Relaxed structures from a DFT study of the gas-phase protolysis Ir(MeCp)(chd) + HCl → Ir(chd)Cl + MeCpH; MeCpH: 1-methylcyclopentadiene, chd: 1,3-cyclohexadiene

They can include metastable forms and fragments. Learned potentials proposed many of the starting structures.

The reactants' complex (12 C, 1 Cl, 16 H and 1 Ir atoms, singlet), relaxed in ωB97X-D3(BJ):
30
pbc="F F F"
Ir 0.132 -0.412 0.011
C 1.288 1.898 2.066
H 1.742 2.059 3.057
H 1.955 2.337 1.31
H 0.331 2.439 2.035
C 1.082 0.434 1.812
C 2.036 -0.467 1.236
H 3.026 -0.191 0.874
C 1.472 -1.782 1.229
H 1.954 -2.686 0.858
C 0.164 -1.698 1.795
H -0.523 -2.531 1.936
C -0.078 -0.335 2.183
H -0.961 0.047 2.694
C -0.406 -0.936 -1.968
H 0.045 -1.776 -2.502
C 0.19 0.369 -1.954
H 1.125 0.586 -2.477
C -0.495 1.291 -1.077
H 0.04 2.227 -0.874
C -2.01 1.425 -1.143
H -2.296 2.016 -2.032
H -2.351 1.997 -0.265
C -2.65 0.029 -1.166
H -3.324 -0.106 -0.305
H -3.265 -0.119 -2.071
C -1.561 -1.034 -1.105
H -1.924 -2.053 -0.926
Cl 3.129 -1.727 -1.977
H 2.133 -1.301 -1.254
